Relaxed structures from a DFT study of C at the coincidence interface of Ru(0001) with Si-terminated 3C-SiC(111)

They can include metastable forms and reference structures, such as a clean host or a free molecule. Learned potentials proposed many of the starting structures, and made any amorphous part.

A periodic cell (C37Ru84Si36), relaxed in r2SCAN with the first 30 atoms held:
157
Lattice="8.1126 4.6838 0 -8.1126 4.6838 0 0 0 25.0647" pbc="T T T"
Si 0.049 0.054 21.236
Si -2.673 1.611 21.236
Si 2.736 1.611 21.236
Si -5.365 3.158 21.236
Si 0.044 3.159 21.236
Si 5.453 3.158 21.236
Si -2.655 4.737 21.236
Si 2.754 4.737 21.236
Si 0.032 6.295 21.236
C 0.943 1.608 21.711
C -1.761 6.291 21.711
C 3.647 6.291 21.711
C -1.761 3.169 21.886
C 3.648 3.169 21.886
C -4.466 4.73 21.921
C 0.943 4.73 21.921
C 6.351 4.73 21.921
C 0.943 7.853 21.886
Ru -1.768 1.61 23.75
Ru 0.943 1.608 23.803
Ru -5.817 3.943 23.75
Ru -0.408 3.943 23.75
Ru 5 3.943 23.75
Ru -3.108 3.953 23.75
Ru 2.301 3.953 23.75
Ru -4.472 6.295 23.75
Ru -1.761 6.291 23.803
Ru 0.937 6.294 23.75
Ru 3.647 6.291 23.803
Ru -0.404 8.637 23.75
Ru -3.104 2.397 0.763
Ru -0.42 2.393 0.763
Ru 2.303 2.396 0.763
Ru -7.168 4.721 0.764
Ru -4.464 4.731 0.77
Ru -1.759 4.719 0.764
Ru 0.942 4.731 0.77
Ru 3.649 4.721 0.764
Ru 6.352 4.733 0.77
Ru -3.123 7.076 0.763
Ru -0.402 7.08 0.763
Ru 2.286 7.076 0.764
Ru -1.762 1.608 2.895
Ru 0.943 1.608 2.904
Ru -5.82 3.948 2.887
Ru 4.996 3.949 2.886
Ru -3.115 3.953 2.894
Ru -0.41 3.95 2.896
Ru 2.296 3.951 2.885
Ru -4.467 6.294 2.886
Ru -1.762 6.293 2.904
Ru 0.94 6.294 2.886
Ru 3.646 6.292 2.903
Ru -0.408 8.636 2.886
Ru -3.12 2.385 5.024
Ru -0.403 2.389 5.025
Ru 2.3 2.391 5.028
Ru -7.169 4.727 5.028
Ru -4.478 4.739 5.026
Ru -1.764 4.739 5.026
Ru 0.955 4.74 5.027
Ru 3.644 4.727 5.028
Ru 6.351 4.718 5.025
Ru -3.116 7.08 5.027
Ru -0.407 7.077 5.028
Ru 2.29 7.077 5.027
Ru -1.757 1.512 7.152
Ru 0.971 1.59 7.167
Ru 2.29 3.948 7.184
Ru -5.821 3.959 7.186
Ru -3.204 3.993 7.153
Ru -0.327 4.008 7.156
Ru 4.997 3.958 7.185
Ru -4.461 6.292 7.183
Ru -1.763 6.33 7.167
Ru 0.949 6.293 7.185
Ru 3.612 6.276 7.168
Ru -0.415 8.63 7.184
C -1.762 3.172 8.277
Ru 2.292 2.374 9.307
Ru -7.173 4.743 9.312
Ru 0.976 4.75 9.321
Ru 3.632 4.741 9.309
Ru 6.349 4.697 9.32
Ru -4.496 4.753 9.32
Ru -3.101 7.083 9.308
Ru -0.42 7.068 9.312
Ru 2.303 7.071 9.314
Ru -3.215 2.321 9.36
Ru -0.299 2.338 9.362
Ru -1.775 4.856 9.361
Ru -1.791 1.585 11.384
Ru -5.798 3.923 11.375
Ru -0.374 3.941 11.384
Ru 5.015 3.927 11.378
Ru -3.122 3.99 11.385
Ru 2.308 3.978 11.379
Ru -4.498 6.293 11.378
Ru 0.906 6.292 11.375
Ru -0.396 8.667 11.376
Ru 0.944 1.61 11.551
Ru -1.76 6.298 11.552
Ru 3.643 6.295 11.551
Si -2.61 1.602 13.68
Si -5.391 3.22 13.68
Si 0.018 3.216 13.679
Si 5.426 3.224 13.682
Si -8.105 4.684 13.681
Si -2.694 4.685 13.68
Si 2.708 4.682 13.682
Si -5.308 6.282 13.682
Si 0.096 6.284 13.681
C 0.945 1.605 14.228
C -1.762 6.294 14.228
C 3.643 6.289 14.227
C -1.762 3.168 14.372
C 3.646 3.168 14.372
C -4.464 4.728 14.387
C 0.94 4.728 14.387
C 6.35 4.732 14.387
C 0.942 7.852 14.372
Si 0.944 1.606 16.181
Si -1.762 3.168 16.235
Si 3.647 3.168 16.236
Si -4.465 4.728 16.243
Si 0.941 4.729 16.242
Si 6.351 4.731 16.243
Si -1.762 6.293 16.181
Si 3.645 6.29 16.181
Si 0.942 7.852 16.236
C -0.846 1.609 16.835
C -3.57 3.154 16.835
C 1.838 3.156 16.836
C -6.276 4.74 16.836
C -0.87 4.741 16.835
C 4.54 4.741 16.836
C -3.551 6.292 16.836
C 1.857 6.292 16.836
C -0.866 7.84 16.836
Si -0.85 1.609 18.724
Si -3.569 3.159 18.724
Si 1.84 3.16 18.724
Si -6.274 4.738 18.724
Si -0.866 4.738 18.724
Si 4.543 4.738 18.724
Si -3.554 6.292 18.724
Si 1.854 6.292 18.724
Si -0.864 7.844 18.724
C 0.03 0.031 19.338
C -2.644 1.605 19.338
C 2.764 1.605 19.338
C -5.374 3.186 19.338
C 0.034 3.187 19.338
C 5.443 3.186 19.338
C -2.675 4.715 19.338
C 2.734 4.715 19.338
C 0.06 6.289 19.338

A periodic cell (C37Ru84Si36), relaxed in r2SCAN with the first 30 atoms held:
157
Lattice="8.1126 4.6838 0 -8.1126 4.6838 0 0 0 25.0647" pbc="T T T"
Si 0.049 0.054 21.236
Si -2.673 1.611 21.236
Si 2.736 1.611 21.236
Si -5.365 3.158 21.236
Si 0.044 3.159 21.236
Si 5.453 3.158 21.236
Si -2.655 4.737 21.236
Si 2.754 4.737 21.236
Si 0.032 6.295 21.236
C 0.943 1.608 21.711
C -1.761 6.291 21.711
C 3.647 6.291 21.711
C -1.761 3.169 21.886
C 3.648 3.169 21.886
C -4.466 4.73 21.921
C 0.943 4.73 21.921
C 6.351 4.73 21.921
C 0.943 7.853 21.886
Ru -1.768 1.61 23.75
Ru 0.943 1.608 23.803
Ru -5.817 3.943 23.75
Ru -0.408 3.943 23.75
Ru 5 3.943 23.75
Ru -3.108 3.953 23.75
Ru 2.301 3.953 23.75
Ru -4.472 6.295 23.75
Ru -1.761 6.291 23.803
Ru 0.937 6.294 23.75
Ru 3.647 6.291 23.803
Ru -0.404 8.637 23.75
Ru -3.104 2.397 0.766
Ru -0.42 2.393 0.765
Ru 2.304 2.397 0.766
Ru -7.168 4.718 0.766
Ru -4.465 4.732 0.771
Ru -1.759 4.719 0.767
Ru 0.943 4.732 0.763
Ru 3.649 4.719 0.766
Ru 6.351 4.732 0.771
Ru -3.125 7.078 0.766
Ru -0.4 7.081 0.765
Ru 2.284 7.077 0.767
Ru -1.763 1.61 2.891
Ru 0.942 1.609 2.902
Ru 4.999 3.95 2.892
Ru -5.818 3.95 2.891
Ru -3.113 3.953 2.891
Ru -0.408 3.951 2.898
Ru 2.294 3.954 2.897
Ru -4.467 6.293 2.891
Ru -1.762 6.293 2.901
Ru 0.941 6.292 2.897
Ru 3.647 6.293 2.902
Ru -0.409 8.637 2.89
Ru -3.11 2.393 5.032
Ru -0.415 2.392 5.035
Ru 2.298 2.391 5.04
Ru -7.173 4.727 5.032
Ru -4.467 4.733 5.045
Ru -1.767 4.728 5.04
Ru 0.941 4.732 5.032
Ru 3.646 4.728 5.035
Ru 6.349 4.732 5.045
Ru -3.119 7.078 5.031
Ru -0.408 7.077 5.035
Ru 2.291 7.079 5.039
Ru -1.752 1.619 7.181
Ru 0.942 1.61 7.161
Ru -3.108 3.949 7.182
Ru 2.298 3.946 7.173
Ru -5.825 3.95 7.183
Ru -0.417 3.953 7.174
Ru 4.987 3.959 7.183
Ru -4.465 6.302 7.182
Ru -1.764 6.294 7.161
Ru 0.945 6.302 7.173
Ru 3.645 6.296 7.161
Ru -0.409 8.624 7.182
Ru 0.942 4.734 9.245
Ru -3.119 2.383 9.284
Ru -0.393 2.391 9.294
Ru 2.282 2.391 9.309
Ru -7.178 4.74 9.286
Ru -4.467 4.734 9.281
Ru -1.76 4.742 9.31
Ru 6.35 4.734 9.279
Ru 3.635 4.75 9.293
Ru -3.107 7.078 9.286
Ru -0.422 7.059 9.293
Ru 2.297 7.067 9.31
Ru -1.799 1.607 11.351
Ru 0.952 1.56 11.439
Ru -5.798 3.926 11.351
Ru -0.414 3.905 11.426
Ru 5.018 3.926 11.352
Ru -3.102 3.985 11.352
Ru 2.337 3.975 11.428
Ru -4.504 6.29 11.352
Ru -1.814 6.312 11.438
Ru 0.9 6.321 11.427
Ru 3.685 6.333 11.437
Ru -0.398 8.668 11.353
C 0.94 4.733 12.718
Si 0.001 0.003 13.65
Si -2.607 1.593 13.65
Si -5.389 3.228 13.649
Si 5.432 3.224 13.649
Si -2.706 4.681 13.649
Si -5.305 6.278 13.649
Si -0.096 3.092 13.666
Si 2.879 4.649 13.667
Si 0.042 6.448 13.667
C 0.94 1.602 14.222
C -1.766 6.295 14.223
C 3.651 6.292 14.223
C 0.942 4.729 14.279
C 3.669 3.134 14.397
C -1.802 3.165 14.397
C -4.466 4.729 14.384
C 6.35 4.729 14.383
C 0.96 7.888 14.397
Si 0.94 1.604 16.176
Si -1.773 3.163 16.245
Si 3.657 3.161 16.246
Si -4.466 4.729 16.236
Si 0.942 4.73 16.194
Si 6.351 4.73 16.236
Si -1.764 6.295 16.176
Si 3.651 6.291 16.177
Si 0.943 7.865 16.246
C -0.848 1.608 16.835
C -3.576 3.155 16.84
C 1.833 3.167 16.804
C -6.275 4.747 16.84
C -0.857 4.74 16.804
C 4.541 4.74 16.835
C -3.547 6.287 16.84
C 1.851 6.283 16.805
C -0.866 7.841 16.835
Si -0.851 1.607 18.724
Si -3.571 3.158 18.726
Si 1.836 3.166 18.714
Si -6.274 4.741 18.726
Si -0.858 4.738 18.714
Si 4.544 4.739 18.725
Si -3.552 6.291 18.726
Si 1.85 6.285 18.714
Si -0.866 7.845 18.724
C 0.03 0.031 19.337
C -2.644 1.605 19.337
C 2.763 1.61 19.331
C -5.378 3.183 19.331
C 0.035 3.187 19.331
C 5.443 3.186 19.337
C -2.67 4.714 19.331
C 2.733 4.715 19.332
C 0.06 6.288 19.331

A periodic cell (C37Ru83Si36), relaxed in r2SCAN with the first 30 atoms held:
156
Lattice="8.1126 4.6838 0 -8.1126 4.6838 0 0 0 25.0647" pbc="T T T"
Si 0.049 0.054 21.236
Si -2.673 1.611 21.236
Si 2.736 1.611 21.236
Si -5.365 3.158 21.236
Si 0.044 3.159 21.236
Si 5.453 3.158 21.236
Si -2.655 4.737 21.236
Si 2.754 4.737 21.236
Si 0.032 6.295 21.236
C 0.943 1.608 21.711
C -1.761 6.291 21.711
C 3.647 6.291 21.711
C -1.761 3.169 21.886
C 3.648 3.169 21.886
C -4.466 4.73 21.921
C 0.943 4.73 21.921
C 6.351 4.73 21.921
C 0.943 7.853 21.886
Ru -1.768 1.61 23.75
Ru 0.943 1.608 23.803
Ru -5.817 3.943 23.75
Ru -0.408 3.943 23.75
Ru 5 3.943 23.75
Ru -3.108 3.953 23.75
Ru 2.301 3.953 23.75
Ru -4.472 6.295 23.75
Ru -1.761 6.291 23.803
Ru 0.937 6.294 23.75
Ru 3.647 6.291 23.803
Ru -0.404 8.637 23.75
Ru -3.106 2.4 0.767
Ru -0.423 2.397 0.765
Ru 2.302 2.401 0.768
Ru -7.17 4.722 0.768
Ru -4.466 4.735 0.772
Ru -1.761 4.721 0.766
Ru 0.939 4.734 0.771
Ru 3.647 4.723 0.77
Ru 6.35 4.735 0.771
Ru -3.126 7.08 0.769
Ru -0.401 7.084 0.769
Ru 2.283 7.08 0.77
Ru -1.767 1.618 2.896
Ru 0.938 1.618 2.91
Ru -5.821 3.959 2.897
Ru -3.117 3.958 2.898
Ru -0.415 3.956 2.91
Ru 2.29 3.96 2.896
Ru 4.997 3.958 2.898
Ru -4.473 6.298 2.897
Ru -1.764 6.298 2.908
Ru 0.938 6.299 2.9
Ru 3.646 6.302 2.91
Ru -0.416 8.643 2.898
Ru -0.418 2.402 5.044
Ru 2.292 2.405 5.047
Ru -7.177 4.738 5.037
Ru -1.772 4.742 5.044
Ru 3.639 4.741 5.041
Ru -3.125 7.092 5.039
Ru -0.411 7.088 5.049
Ru 2.286 7.089 5.042
Ru -3.118 2.402 5.058
Ru -4.474 4.744 5.059
Ru 0.936 4.745 5.054
Ru 6.342 4.744 5.057
Ru -1.763 1.632 7.184
Ru 0.941 1.629 7.161
Ru -5.841 3.973 7.187
Ru -3.128 3.966 7.188
Ru -0.418 3.971 7.189
Ru 2.286 3.957 7.182
Ru 4.979 3.966 7.186
Ru -4.475 6.322 7.191
Ru -1.77 6.318 7.157
Ru 0.938 6.319 7.185
Ru 3.635 6.307 7.186
Ru -0.417 8.642 7.194
Ru -3.162 2.377 9.308
Ru -0.364 2.423 9.318
Ru 2.235 2.398 9.326
Ru 6.329 4.732 9.275
Ru -7.203 4.793 9.302
Ru -4.512 4.761 9.281
Ru -1.757 4.796 9.314
Ru 0.927 4.754 9.284
Ru 3.609 4.771 9.317
Ru -3.103 7.081 9.305
Ru -0.444 7.069 9.325
Ru 2.304 7.085 9.313
C -1.627 3.286 10.625
Ru 4.971 3.917 11.347
Ru -4.51 6.312 11.344
Ru 0.89 6.291 11.347
Ru -0.409 8.707 11.349
Ru -1.801 1.532 11.44
Ru -5.851 3.92 11.357
Ru -3.206 4.044 11.443
Ru 2.256 4.007 11.362
Ru 3.581 6.292 11.541
Ru -1.792 6.384 11.535
Ru 0.947 1.675 11.754
Si 0.079 3.129 13.65
Si 0.104 6.278 13.648
Si -2.607 1.577 13.681
Si -5.379 3.219 13.659
Si 5.426 3.217 13.662
Si -2.687 4.686 13.683
Si 2.727 4.672 13.65
Si -5.273 6.265 13.67
Si 0.01 9.328 13.67
C 0.977 1.549 14.223
C -1.753 6.285 14.207
C 3.653 6.28 14.212
C -1.716 3.158 14.306
C 0.937 4.691 14.319
C 3.653 3.161 14.362
C -4.45 4.715 14.392
C 6.356 4.711 14.389
C 0.954 7.827 14.364
Si 0.959 1.583 16.176
Si -1.737 3.159 16.199
Si 3.655 3.159 16.225
Si -4.454 4.718 16.241
Si 0.945 4.708 16.204
Si 6.358 4.714 16.239
Si -1.753 6.286 16.168
Si 3.653 6.279 16.166
Si 0.951 7.835 16.225
C -0.834 1.597 16.817
C -3.55 3.142 16.812
C 1.843 3.142 16.816
C -6.266 4.722 16.832
C -0.859 4.732 16.813
C 4.546 4.731 16.829
C -3.541 6.285 16.828
C 1.862 6.271 16.813
C -0.856 7.828 16.831
Si -0.844 1.603 18.715
Si -3.557 3.151 18.712
Si 1.843 3.153 18.715
Si -6.268 4.729 18.722
Si -0.86 4.731 18.712
Si 4.547 4.732 18.72
Si -3.548 6.287 18.719
Si 1.858 6.279 18.712
Si -0.859 7.836 18.721
C 0.035 0.026 19.334
C -2.638 1.598 19.332
C 2.768 1.599 19.332
C -5.367 3.175 19.327
C 0.039 3.181 19.33
C 5.447 3.181 19.335
C -2.668 4.709 19.33
C 2.738 4.707 19.332
C 0.065 6.281 19.332

A periodic cell (C37Ru84Si36), relaxed in r2SCAN with the first 30 atoms held:
157
Lattice="8.1126 4.6838 0 -8.1126 4.6838 0 0 0 25.0647" pbc="T T T"
Si 0.049 0.054 21.236
Si -2.673 1.611 21.236
Si 2.736 1.611 21.236
Si -5.365 3.158 21.236
Si 0.044 3.159 21.236
Si 5.453 3.158 21.236
Si -2.655 4.737 21.236
Si 2.754 4.737 21.236
Si 0.032 6.295 21.236
C 0.943 1.608 21.711
C -1.761 6.291 21.711
C 3.647 6.291 21.711
C -1.761 3.169 21.886
C 3.648 3.169 21.886
C -4.466 4.73 21.921
C 0.943 4.73 21.921
C 6.351 4.73 21.921
C 0.943 7.853 21.886
Ru -1.768 1.61 23.75
Ru 0.943 1.608 23.803
Ru -5.817 3.943 23.75
Ru -0.408 3.943 23.75
Ru 5 3.943 23.75
Ru -3.108 3.953 23.75
Ru 2.301 3.953 23.75
Ru -4.472 6.295 23.75
Ru -1.761 6.291 23.803
Ru 0.937 6.294 23.75
Ru 3.647 6.291 23.803
Ru -0.404 8.637 23.75
Ru -3.102 2.398 0.763
Ru -0.415 2.394 0.76
Ru 2.305 2.398 0.76
Ru -7.164 4.722 0.759
Ru -4.463 4.732 0.769
Ru -1.756 4.721 0.759
Ru 0.946 4.731 0.768
Ru 3.652 4.722 0.76
Ru 6.355 4.732 0.768
Ru -3.121 7.078 0.764
Ru -0.397 7.082 0.764
Ru 2.288 7.078 0.763
Ru -1.754 1.612 2.881
Ru 0.95 1.614 2.91
Ru -5.813 3.955 2.887
Ru -3.106 3.957 2.885
Ru -0.401 3.954 2.89
Ru 2.3 3.956 2.885
Ru 5.006 3.955 2.886
Ru -4.462 6.296 2.882
Ru -1.754 6.296 2.897
Ru 0.948 6.294 2.882
Ru 3.654 6.297 2.898
Ru -0.402 8.642 2.886
Ru -3.104 2.4 5.024
Ru -0.403 2.399 5.027
Ru 2.31 2.398 5.026
Ru -7.162 4.732 5.022
Ru -4.456 4.735 5.04
Ru -1.754 4.737 5.02
Ru 0.953 4.742 5.043
Ru 3.656 4.737 5.021
Ru 6.362 4.736 5.037
Ru -3.1 7.086 5.023
Ru -0.397 7.081 5.028
Ru 2.304 7.084 5.024
Ru -1.757 1.612 7.124
Ru -4.437 6.299 7.126
Ru 0.955 1.612 7.157
Ru -5.809 3.963 7.165
Ru -3.106 3.959 7.168
Ru -0.406 3.971 7.157
Ru 2.316 3.963 7.155
Ru 5.016 3.971 7.17
Ru -1.751 6.31 7.169
Ru 0.962 6.314 7.154
Ru 3.664 6.311 7.171
Ru -0.398 8.637 7.171
Ru -0.432 2.387 9.248
Ru 2.357 2.358 9.246
Ru -3.086 2.403 9.295
Ru -7.156 4.75 9.276
Ru -4.458 4.764 9.281
Ru -1.764 4.77 9.265
Ru 0.951 4.791 9.255
Ru 3.686 4.776 9.265
Ru 6.381 4.763 9.283
Ru -3.101 7.099 9.296
Ru -0.388 7.076 9.304
Ru 2.312 7.089 9.293
C 0.962 3.02 10.569
Ru -3.08 4.013 11.346
Ru -1.816 1.61 11.38
Ru -5.78 3.937 11.356
Ru 5.044 3.945 11.352
Ru 2.425 4.056 11.402
Ru -4.431 6.288 11.368
Ru -1.751 6.33 11.432
Ru 0.921 6.334 11.378
Ru 3.675 6.344 11.421
Ru -0.375 8.684 11.35
Ru -0.457 3.998 11.472
Ru 0.988 1.539 11.874
Si -2.63 1.59 13.687
Si -5.41 3.203 13.669
Si -0.032 3.22 13.731
Si 5.407 3.199 13.668
Si -2.698 4.668 13.667
Si 2.713 4.673 13.7
Si -5.302 6.277 13.699
Si 0.085 6.263 13.675
Si -0.025 9.313 13.704
C 0.922 1.588 14.212
C -1.772 6.276 14.23
C 3.632 6.281 14.241
C -1.794 3.15 14.401
C 3.641 3.154 14.39
C -4.474 4.712 14.379
C 0.936 4.713 14.398
C 6.326 4.712 14.386
C 0.931 7.826 14.384
Si 0.935 1.593 16.181
Si 3.642 3.155 16.246
Si -4.471 4.718 16.24
Si 6.338 4.716 16.244
Si -1.77 6.281 16.18
Si 3.638 6.284 16.187
Si 0.933 7.836 16.242
Si -1.778 3.158 16.253
Si 0.934 4.721 16.251
C -0.853 1.596 16.833
C -3.582 3.148 16.847
C 1.829 3.142 16.834
C -6.284 4.731 16.831
C -0.877 4.731 16.842
C 4.531 4.732 16.841
C -3.557 6.279 16.841
C 1.85 6.282 16.845
C -0.875 7.83 16.839
Si -0.853 1.601 18.725
Si -3.575 3.155 18.73
Si 1.834 3.151 18.726
Si -6.279 4.733 18.724
Si -0.871 4.733 18.728
Si 4.538 4.732 18.727
Si -3.558 6.284 18.727
Si 1.849 6.286 18.729
Si -0.87 7.837 18.726
C 0.026 0.026 19.339
C -2.647 1.6 19.338
C 2.76 1.599 19.339
C -5.38 3.182 19.34
C 0.03 3.18 19.339
C 5.438 3.181 19.34
C -2.678 4.709 19.342
C 2.729 4.708 19.339
C 0.056 6.284 19.341

A periodic cell (C36Ru84Si36), relaxed in r2SCAN with the first 30 atoms held:
156
Lattice="8.1126 4.6838 0 -8.1126 4.6838 0 0 0 25.0647" pbc="T T T"
Si 0.049 0.054 21.236
Si -2.673 1.611 21.236
Si 2.736 1.611 21.236
Si -5.365 3.158 21.236
Si 0.044 3.159 21.236
Si 5.453 3.158 21.236
Si -2.655 4.737 21.236
Si 2.754 4.737 21.236
Si 0.032 6.295 21.236
C 0.943 1.608 21.711
C -1.761 6.291 21.711
C 3.647 6.291 21.711
C -1.761 3.169 21.886
C 3.648 3.169 21.886
C -4.466 4.73 21.921
C 0.943 4.73 21.921
C 6.351 4.73 21.921
C 0.943 7.853 21.886
Ru -1.768 1.61 23.75
Ru 0.943 1.608 23.803
Ru -5.817 3.943 23.75
Ru -0.408 3.943 23.75
Ru 5 3.943 23.75
Ru -3.108 3.953 23.75
Ru 2.301 3.953 23.75
Ru -4.472 6.295 23.75
Ru -1.761 6.291 23.803
Ru 0.937 6.294 23.75
Ru 3.647 6.291 23.803
Ru -0.404 8.637 23.75
Ru -3.105 2.395 0.768
Ru -0.42 2.392 0.768
Ru 2.304 2.395 0.768
Ru -7.167 4.719 0.769
Ru -4.465 4.73 0.773
Ru -1.759 4.718 0.769
Ru 0.943 4.73 0.774
Ru 3.65 4.718 0.769
Ru 6.351 4.73 0.774
Ru -3.124 7.075 0.768
Ru -0.4 7.079 0.768
Ru 2.285 7.075 0.768
Ru -1.763 1.605 2.895
Ru 0.943 1.606 2.91
Ru -5.817 3.947 2.896
Ru -0.408 3.947 2.896
Ru 5 3.947 2.896
Ru -3.114 3.95 2.894
Ru 2.294 3.95 2.894
Ru -4.467 6.289 2.895
Ru -1.762 6.289 2.91
Ru 0.941 6.289 2.895
Ru 3.647 6.289 2.91
Ru -0.41 8.634 2.894
Ru -3.111 2.387 5.036
Ru -0.413 2.388 5.036
Ru 2.297 2.387 5.036
Ru -7.172 4.724 5.037
Ru -1.764 4.724 5.037
Ru 3.645 4.724 5.037
Ru -3.117 7.072 5.036
Ru -0.407 7.07 5.036
Ru 2.292 7.072 5.036
Ru -4.467 4.727 5.054
Ru 0.942 4.727 5.054
Ru 6.35 4.727 5.054
Ru -1.755 1.61 7.184
Ru 0.942 1.605 7.187
Ru -5.824 3.95 7.185
Ru -3.112 3.938 7.184
Ru 2.296 3.938 7.184
Ru -0.416 3.95 7.185
Ru 4.992 3.95 7.185
Ru -4.459 6.294 7.184
Ru -1.763 6.288 7.187
Ru 0.949 6.294 7.184
Ru 3.646 6.288 7.187
Ru -0.408 8.622 7.184
Ru -3.12 2.374 9.303
Ru -0.4 2.387 9.304
Ru 2.289 2.375 9.303
Ru -7.178 4.735 9.304
Ru -4.465 4.727 9.288
Ru -1.77 4.735 9.304
Ru 0.943 4.727 9.288
Ru 3.639 4.735 9.304
Ru 6.351 4.727 9.288
Ru -3.104 7.071 9.304
Ru -0.415 7.058 9.303
Ru 2.304 7.071 9.304
Ru -1.8 1.598 11.356
Ru -5.794 3.918 11.355
Ru -0.386 3.918 11.355
Ru 5.023 3.918 11.355
Ru -3.102 3.981 11.356
Ru 2.306 3.981 11.356
Ru -4.504 6.282 11.355
Ru 0.904 6.282 11.356
Ru -0.398 8.665 11.356
Ru 0.941 1.604 11.502
Ru -1.763 6.288 11.501
Ru 3.646 6.288 11.501
Si -2.606 1.599 13.665
Si -5.394 3.219 13.665
Si 0.014 3.219 13.665
Si 5.422 3.219 13.665
Si -2.699 4.678 13.665
Si 2.71 4.678 13.665
Si -5.31 6.283 13.664
Si 0.098 6.282 13.665
Si 0.005 9.361 13.664
C 0.941 1.604 14.204
C -1.763 6.288 14.205
C 3.645 6.288 14.205
C -1.763 3.165 14.362
C 3.645 3.165 14.362
C -4.468 4.726 14.375
C 0.941 4.726 14.375
C 6.349 4.726 14.375
C 0.941 7.849 14.362
Si 0.942 1.605 16.168
Si -1.763 3.166 16.226
Si 3.646 3.166 16.226
Si -4.467 4.727 16.231
Si 0.941 4.727 16.231
Si 6.35 4.727 16.231
Si -1.763 6.289 16.168
Si 3.646 6.289 16.168
Si 0.941 7.85 16.226
C -0.847 1.606 16.826
C -3.571 3.153 16.827
C 1.837 3.153 16.827
C -6.278 4.739 16.826
C -0.87 4.739 16.826
C 4.539 4.739 16.826
C -3.551 6.29 16.826
C 1.857 6.29 16.827
C -0.867 7.837 16.827
Si -0.85 1.607 18.718
Si -3.569 3.158 18.718
Si 1.839 3.158 18.718
Si -6.275 4.737 18.719
Si -0.867 4.737 18.718
Si 4.542 4.737 18.718
Si -3.554 6.291 18.718
Si 1.854 6.291 18.718
Si -0.865 7.842 18.718
C 0.029 0.03 19.335
C -2.644 1.604 19.335
C 2.764 1.604 19.335
C -5.375 3.185 19.335
C 0.034 3.185 19.335
C 5.442 3.185 19.335
C -2.675 4.714 19.335
C 2.734 4.714 19.335
C 0.06 6.288 19.335
